Relaxed surfaces of MgZnO2 (I41/amd)

Miller indices refer to the conventional cell with roughly a = 4.2 Å, c = 8.5 Å. A slab's termination, or an adsorbate's site, needn't be the most stable one. Unless it was free, the lattice is the bulk crystal's, which may come from another functional.

A (001) slab (6 Mg, 12 O and 6 Zn atoms), relaxed in r2SCAN:
24
Lattice="4.2297 0 0 0 4.2297 0 0 0 25.0195" pbc="T T F"
O 0 0 7.148
Zn 2.115 0 7.233
Mg 0 2.115 7.216
O 2.115 2.115 7.207
Zn 0 0 9.31
O 0 2.115 9.292
Mg 2.115 2.115 9.317
O 2.115 0 9.358
Mg 2.115 0 11.448
Zn 0 2.115 11.448
O 2.115 2.115 11.413
O 0 0 11.478
O 2.115 0 13.542
Mg 0 0 13.571
O 0 2.115 13.607
Zn 2.115 2.115 13.572
O 0 0 15.662
Zn 2.115 0 15.71
Mg 0 2.115 15.702
O 2.115 2.115 15.728
Zn 0 0 17.786
O 0 2.115 17.813
Mg 2.115 2.115 17.803
O 2.115 0 17.872

A (100) slab (10 Mg, 20 O and 10 Zn atoms), relaxed in r2SCAN:
40
Lattice="4.2297 0 0 0 8.5067 0 0 0 22.7794" pbc="T T F"
O 2.115 0.009 7.124
O 0 2.117 7.124
Mg 2.115 2.139 7.197
O 2.115 4.249 7.152
Zn 0 4.263 7.179
O 0 6.385 7.152
Zn 2.115 6.371 7.179
Mg 0 8.494 7.197
Zn 0 2.132 9.255
O 2.115 2.162 9.272
O 0 4.286 9.287
Mg 2.115 4.259 9.285
O 2.115 6.347 9.287
Mg 0 6.375 9.285
O 0 8.472 9.272
Zn 2.115 8.502 9.255
Mg 0 0.006 11.39
O 2.115 0.036 11.39
O 0 2.091 11.39
Mg 2.115 2.121 11.39
Zn 0 4.244 11.39
O 2.115 4.215 11.39
O 0 6.418 11.39
Zn 2.115 6.389 11.39
Zn 0 2.132 13.524
O 2.115 2.162 13.507
O 0 4.286 13.492
Mg 2.115 4.259 13.495
O 2.115 6.347 13.492
Mg 0 6.375 13.495
O 0 8.472 13.507
Zn 2.115 8.502 13.524
Mg 2.115 2.139 15.582
O 2.115 4.249 15.627
Zn 0 4.263 15.601
O 0 6.385 15.627
Zn 2.115 6.371 15.601
Mg 0 8.494 15.582
O 2.115 0.009 15.655
O 0 2.117 15.655

A (105) slab (14 Mg, 28 O and 14 Zn atoms), relaxed in r2SCAN:
56
Lattice="4.2297 0 0 -2.1148 11.3976 0 0 0 26.5529" pbc="T T F"
O 0 2.097 7.244
Zn 2.115 2.081 7.317
Mg 0 0.227 8.024
O 2.115 0.178 7.969
Zn 0 9.775 8.838
O 2.115 9.781 8.842
Mg 0 2.959 9.07
O 2.115 3.023 9.085
O 0 7.877 9.51
Mg 2.115 7.902 9.585
O 0 1.104 9.979
Zn 2.115 1.135 9.988
Zn 0 6.026 10.332
O 2.115 6.024 10.321
O 0 4.025 10.836
O 0 10.623 10.848
Mg 2.115 10.6 10.791
Mg 2.115 4.041 10.888
O 2.115 8.674 11.541
Zn 0 8.685 11.565
Zn 0 2.007 11.88
O 2.115 2.014 11.9
O 0 6.746 12.329
Mg 2.115 6.721 12.276
O 0 0.006 12.755
Mg 2.115 0.017 12.769
O 2.115 4.748 12.94
Zn 0 4.769 13.002
O 0 9.494 13.613
Zn 2.115 9.472 13.551
O 0 2.838 13.798
Mg 2.115 2.827 13.784
O 2.115 7.496 14.224
Mg 0 7.52 14.277
Zn 0 0.837 14.672
O 2.115 0.83 14.653
O 0 5.567 15.012
Zn 2.115 5.556 14.988
O 2.115 3.619 15.705
Mg 0 10.201 15.665
O 2.115 10.216 15.717
Mg 0 3.642 15.762
O 0 8.217 16.232
Zn 2.115 8.216 16.221
O 0 1.74 16.574
Zn 2.115 1.709 16.565
Mg 0 6.339 16.968
O 2.115 6.364 17.043
O 0 11.218 17.468
Mg 2.115 11.283 17.483
O 0 4.46 17.711
Zn 2.115 4.467 17.715
Mg 0 2.617 18.529
O 2.115 2.665 18.584
Zn 2.115 0.763 19.235
O 0 0.747 19.309
